Relaxed structures: P4/mmm MnPt(110) on Pm-3m Fe4N(110)

4 cells of MnPt(110) on 3 of Fe4N(110), with [001] along [001]; the film is strained by +3.9% and +0.6% in the plane and −2.4% along its normal. The learned potential PET-MAD placed the film on the substrate, for up to three pairs of terminations. DFT then relaxed up to 6 Å on each side of the interface, with the rest of the substrate held and the rest of the film rigid, and the same atoms of each slab alone.

The strained slab of P4/mmm MnPt(110) alone (24 Mn and 24 Pt atoms), relaxed in r2SCAN+rVV10:
48
Lattice="3.7894 0 0 0 16.077 0 0 0 23.04" pbc="T T F"
Mn 1.779 2.604 6.581
Mn 1.779 6.623 6.581
Mn 1.779 10.642 6.581
Mn 1.779 14.662 6.581
Pt 3.672 0.595 6.74
Pt 3.672 4.614 6.74
Pt 3.672 8.633 6.74
Pt 3.672 12.653 6.74
Mn 1.778 0.595 8.571
Pt 3.673 2.605 8.601
Mn 1.778 4.615 8.571
Pt 3.673 6.624 8.601
Mn 1.778 8.634 8.571
Pt 3.673 10.643 8.601
Mn 1.778 12.653 8.571
Pt 3.673 14.662 8.601
Pt 3.673 0.595 10.541
Mn 1.778 2.604 10.537
Pt 3.673 4.614 10.541
Mn 1.778 6.624 10.537
Pt 3.673 8.633 10.541
Mn 1.778 10.643 10.537
Pt 3.673 12.653 10.541
Mn 1.778 14.662 10.537
Mn 1.778 0.595 12.495
Pt 3.672 2.604 12.495
Mn 1.778 4.614 12.495
Pt 3.672 6.623 12.495
Mn 1.778 8.633 12.495
Pt 3.672 10.643 12.495
Mn 1.778 12.652 12.495
Pt 3.672 14.662 12.495
Pt 3.672 0.595 14.444
Mn 1.778 2.604 14.444
Pt 3.672 4.614 14.444
Mn 1.778 6.623 14.444
Pt 3.672 8.633 14.444
Mn 1.778 10.643 14.444
Pt 3.672 12.652 14.444
Mn 1.778 14.662 14.444
Mn 1.778 0.595 16.393
Pt 3.672 2.604 16.393
Mn 1.778 4.614 16.393
Pt 3.672 6.623 16.393
Mn 1.778 8.633 16.393
Pt 3.672 10.643 16.393
Mn 1.778 12.652 16.393
Pt 3.672 14.662 16.393

The interface (60 Fe, 24 Mn, 15 N and 24 Pt atoms), relaxed in r2SCAN+rVV10:
123
Lattice="3.7894 0 0 0 16.077 0 0 0 38.4" pbc="T T F"
Fe 1.895 1.34 7.235
Fe 1.895 4.019 7.235
Fe 1.895 6.699 7.235
Fe 1.895 9.378 7.235
Fe 1.895 12.058 7.235
Fe 1.895 14.737 7.235
Fe 0 0 8.575
Fe 0 2.679 8.575
N 1.895 2.679 8.575
Fe 0 5.359 8.575
Fe 0 8.039 8.575
N 1.895 8.039 8.575
Fe 0 10.718 8.575
Fe 0 13.398 8.575
N 1.895 13.398 8.575
Fe 1.895 1.34 9.915
Fe 1.895 4.019 9.915
Fe 1.895 6.699 9.915
Fe 1.895 9.378 9.915
Fe 1.895 12.058 9.915
Fe 1.895 14.737 9.915
Fe 0 0 11.255
N 1.895 0 11.255
Fe 0 2.679 11.255
Fe 0 5.359 11.255
N 1.895 5.359 11.255
Fe 0 8.039 11.255
Fe 0 10.718 11.255
N 1.895 10.718 11.255
Fe 0 13.398 11.255
Fe 1.895 1.34 12.594
Fe 1.895 4.019 12.594
Fe 1.895 6.699 12.594
Fe 1.895 9.378 12.594
Fe 1.895 12.058 12.594
Fe 1.895 14.737 12.594
Fe 0 0 13.934
Fe 0 2.679 13.934
N 1.895 2.679 13.934
Fe 0 5.359 13.934
Fe 0 8.039 13.934
N 1.895 8.039 13.934
Fe 0 10.718 13.934
Fe 0 13.398 13.934
N 1.895 13.398 13.934
Fe 1.892 6.674 15.235
Fe 1.891 14.766 15.226
Fe 1.891 1.366 15.266
Fe 1.891 3.998 15.26
Fe 1.893 9.374 15.302
Fe 1.893 12.066 15.312
Fe 3.781 0.038 16.53
Fe 3.782 5.313 16.532
N 1.887 0.022 16.58
N 1.887 5.325 16.584
Fe 3.782 8.011 16.602
Fe 3.782 13.413 16.605
Fe 3.781 2.678 16.657
N 1.887 10.71 16.665
Fe 3.782 10.712 16.675
Fe 1.884 6.68 17.913
Fe 1.884 14.717 17.891
Fe 1.883 1.326 18.009
Fe 1.883 3.998 18.005
Fe 1.884 9.378 18.067
Fe 1.883 12.026 18.075
Fe 3.778 5.333 19.029
Fe 3.777 16.046 19.022
Fe 3.777 8.092 19.204
Fe 3.777 13.313 19.205
N 1.88 2.662 19.328
N 1.883 7.934 19.304
Fe 3.776 10.706 19.311
N 1.882 13.481 19.299
Fe 3.775 2.651 19.355
Mn 1.881 6.732 21.013
Mn 1.881 14.626 21.039
Mn 1.881 2.642 21.315
Mn 1.882 10.668 21.332
Pt 3.776 0.644 21.382
Pt 3.776 4.636 21.386
Pt 3.776 8.788 21.538
Pt 3.776 12.552 21.524
Mn 1.881 0.605 23.247
Mn 1.881 4.67 23.248
Pt 3.775 14.695 23.25
Pt 3.775 2.637 23.312
Pt 3.774 6.653 23.256
Mn 1.881 12.698 23.343
Mn 1.881 8.649 23.351
Pt 3.775 10.676 23.438
Mn 1.88 2.636 25.233
Mn 1.88 6.636 25.228
Mn 1.88 14.712 25.226
Pt 3.775 0.621 25.251
Pt 3.775 4.649 25.253
Pt 3.775 8.632 25.292
Mn 1.88 10.675 25.298
Pt 3.775 12.719 25.289
Mn 1.88 0.626 27.216
Pt 3.775 2.636 27.216
Mn 1.88 4.646 27.216
Pt 3.775 6.655 27.216
Mn 1.88 8.665 27.216
Pt 3.775 10.675 27.216
Mn 1.88 12.684 27.216
Pt 3.775 14.694 27.216
Pt 3.775 0.626 29.165
Mn 1.88 2.636 29.165
Pt 3.775 4.646 29.165
Mn 1.88 6.655 29.165
Pt 3.775 8.665 29.165
Mn 1.88 10.675 29.165
Pt 3.775 12.684 29.165
Mn 1.88 14.694 29.165
Mn 1.88 0.626 31.114
Pt 3.775 2.636 31.114
Mn 1.88 4.646 31.114
Pt 3.775 6.655 31.114
Mn 1.88 8.665 31.114
Pt 3.775 10.675 31.114
Mn 1.88 12.684 31.114
Pt 3.775 14.694 31.114
